Relaxed point defects in Y4CaW2O12 (C2/m)

Each is one defect in a periodic cell, named by the atoms that it adds and removes. Nearby atoms may have rearranged, and its site needn't be the most stable one. Unless it was free, the lattice is the bulk crystal's, which may come from another functional.

One W vacancy (Ca6O72W11Y24), relaxed in r2SCAN:
113
Lattice="-3.8179 8.6705 -7.1787 -3.8179 -8.6705 -7.1787 -19.9196 0 -14.3291" pbc="T T T"
Y -25.928 2.765 -26.099
Y -26.032 -2.938 -25.977
O -24.293 1.349 -25.552
O -23.394 -2.722 -22.816
Y -20.989 -0.001 -22.806
O -23.349 0.075 -22.76
O -23.359 2.918 -22.744
O -19.389 1.482 -22.05
W -23.742 -1.511 -21.528
W -23.732 4.622 -21.525
O -21.959 -1.298 -20.95
O -21.956 1.413 -20.954
O -22.009 -4.174 -20.928
O -21.954 4.473 -20.945
O -21.684 -6.969 -20.84
Y -20.28 -2.903 -20.189
O -17.986 -2.929 -20.237
Y -20.298 2.902 -20.164
O -17.997 2.869 -20.231
O -18.023 -0.033 -20.093
Y -22.143 -0.018 -18.855
Y -16.05 2.867 -18.868
O -20.649 7.236 -18.589
O -20.525 -4.327 -18.528
O -20.517 -1.503 -18.508
O -20.542 1.465 -18.53
O -20.559 4.267 -18.485
Ca -18.758 -5.785 -17.881
Ca -18.712 -0.019 -17.924
Ca -18.776 5.697 -17.891
O -16.909 -1.514 -17.367
O -16.884 1.414 -17.414
O -16.984 -7.282 -17.305
O -16.937 -4.301 -17.323
O -16.988 4.228 -17.322
O -17.015 7.237 -17.285
Y -15.251 -0.039 -17.032
Y -15.395 5.71 -16.942
O -19.239 0.73 -15.88
O -19.453 -3.084 -15.798
O -13.388 -2.92 -15.805
O -13.334 2.849 -15.791
Y -17.164 -2.851 -15.687
O -19.493 3.28 -15.741
O -13.343 -0.058 -15.646
Y -10.987 0.021 -15.649
Y -17.308 2.626 -15.623
O -15.507 1.292 -14.976
O -15.573 -4.392 -14.851
O -15.588 4.303 -14.859
O -15.58 7.134 -14.87
O -15.572 -1.441 -14.842
W -13.763 -1.626 -14.351
W -13.772 1.563 -14.359
W -13.785 -7.418 -14.345
W -13.779 -4.183 -14.341
W -13.8 4.113 -14.347
W -13.786 7.357 -14.349
O -18.525 -1.127 -14.073
O -11.938 -1.452 -13.861
O -12.002 -7.201 -13.815
O -11.983 -4.411 -13.817
O -11.985 1.319 -13.816
O -12.003 4.307 -13.802
O -11.999 7.135 -13.821
O -14.171 -0.038 -13.072
Y -16.572 0.078 -13.068
Y -10.31 2.711 -13.091
O -8.088 -3.002 -12.962
Y -10.395 -2.912 -12.974
O -14.143 -2.902 -12.882
O -14.213 2.81 -12.905
O -8.06 3.143 -12.911
O -8.044 0.445 -12.803
Y -12.281 -0.036 -11.675
Y -12.184 5.711 -11.74
O -10.532 -7.283 -11.394
O -10.566 4.223 -11.391
O -10.55 7.223 -11.414
O -10.593 -4.312 -11.342
O -10.65 -1.526 -11.327
O -10.638 1.428 -11.339
Ca -8.776 -5.799 -10.783
Ca -8.819 -0.031 -10.772
Ca -8.78 5.71 -10.808
O -7.002 4.285 -10.185
O -6.978 7.239 -10.173
O -6.991 -4.357 -10.12
O -7.054 -1.542 -10.148
O -7.004 1.452 -10.139
Y -5.416 -0.036 -9.836
Y -11.491 2.871 -9.829
O -9.566 -0.029 -8.609
Y -7.275 -2.931 -8.46
O -9.566 2.871 -8.454
Y -7.263 2.9 -8.53
O -9.586 -2.936 -8.447
O -5.54 -7.275 -7.754
O -5.21 7.418 -7.826
O -5.614 -4.294 -7.652
O -5.627 -1.287 -7.72
O -5.606 1.428 -7.696
O -5.6 4.448 -7.728
W -3.828 -4.469 -7.114
W -3.83 1.639 -7.146
O -4.229 -2.747 -5.909
Y -6.577 -0.01 -5.89
O -4.221 0.08 -5.905
O -4.182 2.949 -5.906
O -3.208 1.373 -3.044
Y -1.558 -2.908 -2.691
Y -1.535 2.765 -2.565
W -0.093 -0.051 -0.124
